Relaxed structures: F-43m BeS(111)A on C2/c Y2SiO5(10-1)

8 cells of BeS(111)A on 1 of Y2SiO5(10-1), with [10-1] along [010]; the film is strained by +4.8% and −2.6% in the plane and −0.3% along its normal. The learned potential PET-MAD placed the film on the substrate, for up to three pairs of terminations. DFT then relaxed up to 6 Å on each side of the interface, with the rest of the substrate held and the rest of the film rigid, and the same atoms of each slab alone.

The interface (Be64O80S64Si16Y32), relaxed in r2SCAN+rVV10:
256
Lattice="6.704 0 0 0 12.4875 0 0 0 56" pbc="T T F"
O 0.395 9.418 7.037
O 2.984 3.178 7.062
O 1.784 0.654 7.199
O 1.585 6.897 7.202
Y 1.71 4.808 7.762
Y 1.655 11.051 7.756
Si 2.59 1.858 7.912
Si 0.768 8.102 7.901
O 6.327 4.35 7.992
O 3.739 10.589 7.993
O 3.911 1.316 8.749
Y 5.967 2.315 8.706
O 6.143 7.563 8.728
Y 4.083 8.552 8.708
O 1.522 2.506 9.027
O 1.824 8.751 9.027
O 6.327 0.091 9.394
O 3.731 6.327 9.394
Y 5.83 5.545 9.798
Y 4.233 11.784 9.802
O 1.383 5.298 9.975
O 1.971 11.54 9.971
O 5.968 3.351 10.588
Si 2.751 5.924 10.635
O 4.085 9.591 10.59
Si 0.605 12.168 10.631
Y 1.646 3.095 11.165
Y 1.706 9.342 11.164
O 3.372 4.613 11.369
O 6.68 10.858 11.361
O 0.918 0.916 11.601
O 2.44 7.162 11.601
O 5.743 5.852 12.119
O 4.314 12.095 12.121
O 3.344 2.121 12.406
O 0.009 8.365 12.406
Y 5.062 3.652 12.597
Y 4.994 9.896 12.597
Si 3.963 0.807 13.148
O 0.649 3.321 13.077
Si 6.093 7.051 13.148
O 2.703 9.565 13.077
Y 0.849 1.166 13.82
Y 2.503 7.409 13.82
O 5.29 1.431 13.892
O 4.766 7.675 13.892
O 2.914 0.32 14.295
O 0.438 6.564 14.295
O 2.914 5.276 14.495
O 0.438 11.52 14.495
O 5.29 4.165 14.897
O 4.766 10.408 14.897
Y 0.849 4.43 14.969
Y 2.503 10.674 14.969
Si 3.963 4.789 15.641
Si 6.093 11.032 15.641
O 0.649 2.274 15.712
O 2.703 8.518 15.712
Y 5.062 1.943 16.192
Y 4.994 8.187 16.192
O 3.344 3.474 16.384
O 0.009 9.718 16.384
O 4.334 6.005 16.634
O 5.722 12.249 16.634
O 0.982 4.715 17.221
O 2.37 10.959 17.221
O 3.361 1.002 17.472
O 6.695 7.246 17.472
Y 1.642 2.533 17.663
Y 1.71 8.777 17.663
O 6.055 2.202 18.143
O 4.001 8.446 18.143
Si 0.611 5.932 18.215
Si 2.741 12.175 18.215
Y 5.855 0.046 18.886
Y 4.201 6.29 18.886
O 1.414 0.312 18.958
O 1.938 6.556 18.958
O 6.266 5.444 19.361
O 3.79 11.688 19.361
O 3.79 4.157 19.561
O 6.266 10.4 19.561
O 1.414 3.046 19.963
Y 5.855 3.311 20.036
O 1.938 9.289 19.963
Y 4.201 9.555 20.036
Si 2.741 3.669 20.707
Si 0.611 9.913 20.707
O 6.055 1.155 20.778
O 4.001 7.399 20.778
Y 1.642 0.824 21.259
Y 1.71 7.068 21.259
O 3.322 2.328 21.44
O 0.03 8.588 21.466
O 2.424 4.889 21.73
O 0.953 11.128 21.721
O 5.494 3.61 22.183
O 4.51 9.847 22.209
O 6.63 6.109 22.407
O 3.429 12.37 22.417
Y 5.061 1.437 22.709
Y 4.996 7.645 22.698
Si 6.114 4.748 23.129
O 0.643 1.053 23.243
Si 3.964 11.025 23.151
O 2.708 7.3 23.269
O 0.61 4.058 23.923
Y 0.815 11.391 24.022
Y 2.542 5.151 24.109
O 4.9 5.337 24.089
O 2.808 10.411 24.069
O 5.205 11.631 24.063
O 2.967 3.009 24.829
O 4.921 8.185 25.027
O 0.539 9.302 24.969
O 5.253 1.935 25.167
Y 0.862 2.158 25.164
Y 2.614 8.425 25.178
O 0.417 0.107 25.872
O 3.068 6.433 25.924
Si 4.02 2.635 25.985
Si 6.063 8.876 25.966
Y 5.113 5.95 26.215
Y 5.063 12.272 26.197
S 0.82 4.411 26.71
O 5.511 10.116 26.849
O 3.448 1.395 26.918
O 4.461 3.868 26.95
O 6.503 7.64 26.972
S 2.717 10.592 26.99
Be 4.513 10.141 28.093
Be 3.188 1.174 28.474
Be 4.673 3.923 28.513
Be 6.66 7.494 28.536
Be 1.331 4.168 28.609
Be 1.674 10.347 28.738
Be 3.166 7.134 29.132
Be 6.553 0.975 29.172
S 4.898 6.104 29.198
S 4.833 12.412 29.191
S 1.574 12.461 29.349
S 6.416 2.999 29.384
S 3.019 3.083 29.386
S 1.438 6.184 29.381
S 6.626 9.371 29.383
S 3.273 9.119 29.502
Be 4.892 6.102 31.446
Be 6.608 9.26 31.427
Be 4.864 12.342 31.427
Be 3.143 3.012 31.459
Be 6.488 2.987 31.485
Be 1.501 6.151 31.484
Be 1.544 12.393 31.463
Be 3.269 9.195 31.556
S 4.822 1.908 32.144
S 6.542 5.039 32.148
S 3.195 5.066 32.138
S 3.211 11.284 32.142
S 6.559 11.317 32.136
S 1.487 1.94 32.172
S 4.946 8.138 32.166
S 1.549 8.176 32.191
Be 1.524 1.898 34.258
Be 4.876 1.898 34.258
Be 3.2 5.02 34.258
Be 6.552 5.02 34.258
Be 1.524 8.141 34.258
Be 4.876 8.141 34.258
Be 3.2 11.263 34.258
Be 6.552 11.263 34.258
S 3.201 0.834 34.953
S 6.553 0.834 34.953
S 1.525 3.956 34.953
S 4.877 3.956 34.953
S 3.201 7.078 34.953
S 6.553 7.078 34.953
S 1.525 10.2 34.953
S 4.877 10.2 34.953
Be 3.2 0.857 37.059
Be 6.552 0.857 37.059
Be 1.524 3.979 37.059
Be 4.876 3.979 37.059
Be 3.2 7.101 37.059
Be 6.552 7.101 37.059
Be 1.524 10.223 37.059
Be 4.876 10.223 37.059
S 3.201 2.915 37.754
S 6.553 2.915 37.754
S 1.525 6.037 37.754
S 4.877 6.037 37.754
S 3.201 9.159 37.754
S 6.553 9.159 37.754
S 1.525 12.281 37.754
S 4.877 12.281 37.754
Be 3.2 2.938 39.859
Be 6.552 2.938 39.859
Be 1.524 6.06 39.859
Be 4.876 6.06 39.859
Be 3.2 9.182 39.859
Be 6.552 9.182 39.859
Be 1.524 12.304 39.859
Be 4.876 12.304 39.859
S 1.525 1.875 40.554
S 4.877 1.875 40.554
S 3.201 4.996 40.554
S 6.553 4.996 40.554
S 1.525 8.118 40.554
S 4.877 8.118 40.554
S 3.201 11.24 40.554
S 6.553 11.24 40.554
Be 1.524 1.898 42.66
Be 4.876 1.898 42.66
Be 3.2 5.02 42.66
Be 6.552 5.02 42.66
Be 1.524 8.141 42.66
Be 4.876 8.141 42.66
Be 3.2 11.263 42.66
Be 6.552 11.263 42.66
S 3.201 0.834 43.355
S 6.553 0.834 43.355
S 1.525 3.956 43.355
S 4.877 3.956 43.355
S 3.201 7.078 43.355
S 6.553 7.078 43.355
S 1.525 10.2 43.355
S 4.877 10.2 43.355
Be 1.523 3.921 45.442
Be 4.875 10.165 45.442
Be 3.181 0.79 45.453
Be 6.568 0.789 45.453
Be 4.874 3.945 45.452
Be 3.216 7.033 45.453
Be 6.533 7.034 45.453
Be 1.522 10.189 45.452
S 3.215 2.838 46.148
S 6.534 2.838 46.146
S 4.875 5.965 46.121
S 3.182 9.082 46.146
S 6.567 9.081 46.148
S 1.523 12.209 46.121
S 1.522 5.991 46.15
S 4.874 12.235 46.15
Be 0.2 3.038 48.173
Be 2.844 3.041 48.176
Be 1.524 5.466 48.151
Be 4.874 5.926 48.23
Be 3.552 9.282 48.173
Be 6.196 9.284 48.176
Be 4.876 11.71 48.151
Be 1.522 12.17 48.23
S 1.522 1.736 48.987
S 3.22 4.856 49
S 6.53 4.854 48.996
S 4.874 7.98 48.987
S 3.178 11.098 48.996
S 6.572 11.099 49
